Mg2PCl (P3m1)

Mg2PCl was built from Mg2PBr (P3m1; itself a randomly generated crystal) by replacing Br by Cl.

Method
PBE: plane-wave DFT (VASP), gave the structure
G0W0@PBE: many-body GW (VASP), at the PBE geometry
PET-MAD-S 1.6: machine-learned potential, relaxed for itself
SCAN: meta-GGA DFT (VASP), relaxed for itself

Computing times, on virtual CPUs of a shared server
Method | k-points | One run
PBE (VASP) | 9×9×5 | 21 s on 1 CPU
SCAN (VASP) | 9×9×5 | 87 s on 1 CPU
HSE06 (VASP) | 5×5×3 | 1.8 min on 1 CPU
G0W0@PBE (VASP) | 4×4×2 | 5.6 min on 2 CPUs
PET-MAD-S 1.6 | n/a | under 1 s on 1 CPU
One run is the wall time to compute the 4-atom cell from scratch, at fixed geometry with those k-points, plus any analysis of its bands, orbitals and charges, which differs between methods.

The G0W0@PBE gap is rough, as its k-mesh is coarse. The formation energy's elemental references include orthorhombic P.

Structure
The crystal is trigonal (P3m1). Its primitive cell in JSON:
{"lattice_angstrom": [[3.9513, 0.0, 0.0], [-1.9756, 3.4219, 0.0], [0.0, 0.0, 6.5138]], "species": ["Mg", "Mg", "P", "Cl"], "fractional": [[0.3333, 0.6667, 0.2616], [0.6667, 0.3333, 0.6256], [0.0, 0.0, 0.4588], [0.6667, 0.3333, 0.0026]]}

Stability
At 0 K, PBE finds no imaginary vibration at the zone centre.

Properties
Property | Method and value
Band gap (eV) | PBE gives 1.78, G0W0@PBE gives 2.86, SCAN gives 2.35
Formation energy (eV/atom) | PBE gives −1.076, PET-MAD-S 1.6 gives −1.270, SCAN gives −1.259
Volume per atom (Å³) | PBE gives 22.02, PET-MAD-S 1.6 gives 21.48, SCAN gives 21.40
Mean static permittivity | PBE gives 14.3
Bulk modulus (GPa) | PBE gives 49, PET-MAD-S 1.6 gives 54
Harmonic-mean electron mass (m_e) | PBE gives 0.262, SCAN gives 0.305
Long-wavelength refractive index | PBE gives 2.32

In PBE the gap is direct; the valence edge is mainly P p; the conduction edge is mainly Mg s and P s.